Relaxed structures: Immm CsO(011) on P42/mnm SnO2(100)

3 cells of CsO(011) on 4 of SnO2(100), with [3-11] along [01-2]; the film is strained by −0.2% and −3.4% in the plane and +3.4% along its normal. The learned potential PET-MAD placed the film on the substrate, for up to three pairs of terminations. DFT then relaxed up to 6 Å on each side of the interface, with the rest of the substrate held and the rest of the film rigid, and the same atoms of each slab alone.

The interface (24 Cs, 88 O and 32 Sn atoms), relaxed in r2SCAN+rVV10:
144
Lattice="6.4097 4.7519 0 -6.4097 4.7519 0 0 0 53.76" pbc="T T F"
O -0.001 1.725 7.196
O -3.206 6.477 7.196
O -0.001 6.477 7.196
O 3.204 6.477 7.196
Sn -1.603 2.321 8.23
Sn 1.601 2.321 8.23
Sn -1.604 7.073 8.23
Sn 1.601 7.073 8.23
O -3.205 3.425 9.089
O 0 3.425 9.089
O 3.205 3.425 9.089
O 0 8.177 9.089
O -4.809 5.725 9.747
O -1.604 5.725 9.747
O 1.601 5.725 9.747
O 4.806 5.725 9.747
Sn -0.001 0.005 10.632
Sn -3.206 4.757 10.632
Sn -0.001 4.757 10.632
Sn 3.203 4.757 10.632
O -4.809 3.822 11.539
O -1.604 3.822 11.539
O 1.601 3.822 11.539
O 4.806 3.822 11.539
O 0 1.451 12.091
O -3.205 6.203 12.091
O 0 6.203 12.091
O 3.205 6.203 12.091
Sn -1.602 2.376 13.004
Sn 1.602 2.376 13.004
Sn -1.602 7.128 13.004
Sn 1.602 7.128 13.004
O -3.205 3.299 13.927
O 0 3.3 13.927
O 3.205 3.299 13.927
O 0 8.052 13.927
O -4.807 5.676 14.456
O -1.602 5.676 14.456
O 1.602 5.675 14.456
O 4.807 5.676 14.456
Sn 0 0 15.38
Sn -3.205 4.752 15.38
Sn 0 4.752 15.38
Sn 3.205 4.752 15.38
O -4.807 3.828 16.303
O -1.602 3.828 16.303
O 1.602 3.828 16.303
O 4.807 3.828 16.303
O 0 1.452 16.832
O -3.205 6.204 16.832
O 0 6.204 16.832
O 3.205 6.204 16.832
Sn -1.602 2.376 17.756
Sn 1.602 2.376 17.756
Sn -1.602 7.128 17.756
Sn 1.602 7.128 17.756
O -3.205 3.299 18.679
O 0 3.3 18.679
O 3.205 3.299 18.679
O 0 8.052 18.679
O -4.807 5.676 19.208
O -1.602 5.676 19.208
O 1.602 5.675 19.208
O 4.807 5.676 19.208
Sn 0 0 20.132
Sn -3.205 4.752 20.132
Sn 0 4.752 20.132
Sn 3.205 4.752 20.132
O -4.807 3.832 21.063
O -1.602 3.833 21.063
O 1.603 3.834 21.065
O 4.807 3.833 21.064
O 0.002 1.44 21.611
O -3.205 6.193 21.612
O -0.001 6.191 21.61
O 3.206 6.19 21.609
Sn -1.6 2.379 22.503
Sn 1.603 2.384 22.506
Sn -1.603 7.133 22.505
Sn 1.602 7.128 22.502
O -3.204 3.333 23.424
O 0.001 3.335 23.438
O 3.205 3.336 23.441
O 0 8.085 23.428
O -4.807 5.808 24.064
O -1.6 5.806 24.066
O 1.603 5.8 24.067
O 4.807 5.803 24.066
Sn -3.203 4.71 24.89
Sn 0.004 4.713 24.91
Sn 3.205 4.716 24.913
Sn -0.001 9.462 24.896
O -4.803 4.126 25.987
O -1.61 4.135 26.006
O 4.815 4.147 26.026
O 1.602 4.157 26.048
Cs 3.496 3.104 28.616
Cs -0.735 3.082 28.66
Cs 1.371 7.806 28.698
O 1.384 1.239 29.692
O -0.772 5.988 29.686
O 3.523 5.984 29.689
O -2.886 2.252 30.718
O 1.385 2.256 30.72
O -0.775 7.007 30.714
Cs -2.895 5.105 31.34
Cs 1.376 5.104 31.342
Cs 5.654 5.103 31.342
Cs -2.9 2.307 33.877
Cs 1.373 2.307 33.877
Cs -0.764 7.059 33.877
O -2.897 5.215 34.573
O 1.376 5.215 34.573
O 5.649 5.215 34.573
O -0.759 1.465 35.695
O -2.896 6.217 35.695
O 1.377 6.217 35.695
Cs -5.035 4.37 36.394
Cs -0.762 4.37 36.394
Cs 3.511 4.37 36.394
Cs -0.764 1.558 38.899
Cs -2.9 6.31 38.899
Cs 1.373 6.31 38.899
O -5.034 4.465 39.595
O -0.761 4.465 39.595
O 3.512 4.465 39.595
O -5.032 5.468 40.717
O -0.759 5.468 40.717
O 3.514 5.468 40.717
Cs -2.899 3.62 41.416
Cs 1.374 3.62 41.416
Cs -0.762 8.372 41.416
Cs -5.041 5.57 43.94
Cs -0.768 5.57 43.94
Cs 3.505 5.57 43.94
O -2.905 3.686 44.651
O 1.368 3.686 44.651
O -0.768 8.438 44.651
O -2.904 4.746 45.718
O 1.37 4.746 45.718
O 5.643 4.746 45.718
Cs -0.765 2.908 46.517
Cs 3.508 2.908 46.517
Cs 1.371 7.66 46.517

The strained slab of Immm CsO(011) alone (24 Cs and 24 O atoms), relaxed in r2SCAN+rVV10:
48
Lattice="6.4097 4.7519 0 -6.4097 4.7519 0 0 0 32" pbc="T T F"
Cs -0.769 3.082 7.153
Cs 3.504 3.083 7.153
Cs 1.368 7.835 7.154
O 1.369 1.209 7.939
O -0.768 5.961 7.939
O 3.506 5.961 7.939
O -2.904 2.308 8.952
O 1.369 2.308 8.952
O -0.768 7.06 8.951
Cs -2.903 5.161 9.72
Cs 1.369 5.16 9.719
Cs 5.643 5.16 9.72
Cs -2.908 2.357 12.236
Cs 1.365 2.357 12.236
Cs -0.771 7.108 12.236
O -2.905 5.264 12.932
O 1.368 5.264 12.932
O 5.641 5.264 12.932
O -0.767 1.514 14.055
O -2.903 6.266 14.055
O 1.37 6.266 14.055
Cs -5.043 4.419 14.754
Cs -0.77 4.419 14.754
Cs 3.503 4.419 14.754
Cs -0.771 1.607 17.258
Cs -2.908 6.359 17.258
Cs 1.365 6.359 17.258
O -5.042 4.515 17.954
O -0.769 4.515 17.954
O 3.505 4.515 17.954
O -5.04 5.517 19.076
O -0.767 5.517 19.076
O 3.506 5.517 19.076
Cs -2.906 3.669 19.776
Cs 1.367 3.669 19.776
Cs -0.77 8.421 19.776
Cs -5.048 5.619 22.299
Cs -0.775 5.619 22.299
Cs 3.498 5.619 22.299
O -2.913 3.735 23.01
O 1.36 3.735 23.01
O -0.776 8.487 23.01
O -2.911 4.795 24.078
O 1.362 4.795 24.078
O 5.635 4.795 24.078
Cs -0.773 2.957 24.876
Cs 3.5 2.957 24.876
Cs 1.364 7.709 24.876
